Relaxed structures: In0.3125Ga0.6875As/In0.4375Al0.5625As0.25P0.75 on In0.125Ga0.875As(001)

Each layer is strained to the substrate's lattice, and an alloy is one quasirandom cell.

Bulk In0.4375Al0.5625As0.25P0.75, strained in its (001) plane (9 Al, 4 As, 7 In and 12 P atoms), relaxed in r2SCAN+rVV10:
32
Lattice="8.0681 0 0 0 8.0681 0 0 0 11.3423" pbc="T T T"
In 4.049 4.129 0.732
In 8.045 4.088 0.694
Al 4.094 7.979 0.691
In 8.003 8.022 0.655
P 5.947 7.939 2.14
As 2.112 7.962 2.113
P 2.003 4.138 2.234
P 6.059 4.141 2.252
In 2.053 2.02 3.633
In 6.016 1.976 3.572
Al 2.04 6.045 3.634
Al 6.029 6.074 3.587
P 8.04 6.162 4.872
P 4.069 6.047 4.98
P 8.046 1.917 5.066
P 4.061 2.021 5.177
Al 4.106 4.078 6.383
In 8.003 4.094 6.374
Al 4.098 8.024 6.373
Al 8.003 8.018 6.357
As 2.011 7.948 7.667
As 2.123 4.146 7.783
P 6.056 8.048 7.767
P 5.947 4.051 7.874
Al 6.056 1.996 9.126
In 2.01 1.979 9.198
Al 2.045 6.088 9.225
Al 6.026 6.074 9.15
P 8.052 6.044 10.417
P 4.056 6.157 10.526
P 7.945 2.031 10.552
As 4.157 1.925 10.669

A superlattice of the two layers (12 Al, 29 As, 15 Ga, 21 In and 19 P atoms), relaxed in r2SCAN:
96
Lattice="8.0681 0 0 0 8.0681 0 0 0 34.6222" pbc="T T T"
In 0.02 4.082 0.771
Ga 4.002 4.088 0.806
In 0.038 8.002 0.786
In 3.989 8.007 0.79
As 5.961 4.144 2.244
As 6.05 7.958 2.325
As 2.092 4.051 2.359
As 2.012 8.055 2.459
In 6.038 2.037 3.75
Ga 2.029 2.039 3.796
Ga 2.026 6.031 3.812
Ga 6.035 6.031 3.76
As 4.057 6.046 5.189
As 8.04 6.033 5.171
As 0.077 2.024 5.265
As 3.955 2.017 5.284
Ga 4.04 4.061 6.616
Ga 8.06 4.059 6.614
Ga 4.038 8.035 6.616
Ga 8.06 8.033 6.616
As 6.036 0.002 8.05
As 6.05 4.033 8.025
As 2.017 4.133 7.959
As 2.026 7.966 7.982
Ga 2.033 6.034 9.441
Ga 6.04 6.036 9.449
In 2.036 2.03 9.456
Ga 6.034 2.036 9.456
As 0.016 6.042 10.795
As 7.972 2.024 10.903
As 4.022 5.971 10.866
As 4.13 2.116 10.977
Ga 4.037 4.078 12.421
In 0.011 8.034 12.443
In 4.04 8.044 12.43
In 0.017 4.068 12.471
As 5.943 4.144 13.923
As 2.143 4.026 13.989
As 6.055 7.976 14.02
As 2.032 0.02 14.061
Ga 2.065 6.047 15.398
Ga 6.018 6.034 15.431
Ga 2.072 2.03 15.458
In 6.018 2.053 15.454
As 0.014 6.01 16.728
As 0.107 2.065 16.885
As 4.033 6.129 16.852
As 3.948 1.951 17.013
Al 4.056 8.018 18.387
In 8.063 8.016 18.367
In 0.04 4.099 18.475
In 4.007 4.099 18.472
P 5.952 7.964 19.788
P 6.056 4.13 19.938
As 2.129 7.944 19.865
P 2.024 4.148 20.03
Al 6.022 6.086 21.247
In 6.019 1.973 21.265
In 2.056 2.006 21.365
Al 2.053 6.053 21.392
P 8.021 6.169 22.556
P 4.095 6.054 22.683
P 8.037 1.918 22.765
P 4.076 2.021 22.879
Al 7.994 8.018 24.037
Al 4.115 4.081 24.07
In 7.998 4.101 24.056
Al 4.109 8.028 24.061
As 2.009 7.944 25.326
P 6.059 8.049 25.439
As 2.122 4.147 25.458
P 5.949 4.052 25.557
Al 6.059 1.988 26.784
Al 6.026 6.082 26.809
In 2.008 1.968 26.858
Al 2.042 6.095 26.888
P 8.045 6.063 28.068
P 7.938 2.011 28.203
P 4.059 6.172 28.17
As 4.162 1.905 28.315
In 8.023 4.086 29.644
In 4.057 4.125 29.672
Al 4.102 7.974 29.695
In 7.985 8.02 29.674
P 2 4.13 31.121
As 2.113 7.961 31.096
P 6.047 4.145 31.205
P 5.932 7.934 31.18
Al 2.028 5.995 32.541
In 5.997 2.011 32.561
In 2.049 2.054 32.554
Al 6.014 6.032 32.593
P 0.013 6.053 33.797
P 3.994 5.939 33.914
P 8.063 1.999 33.99
P 4.017 2.119 34.126
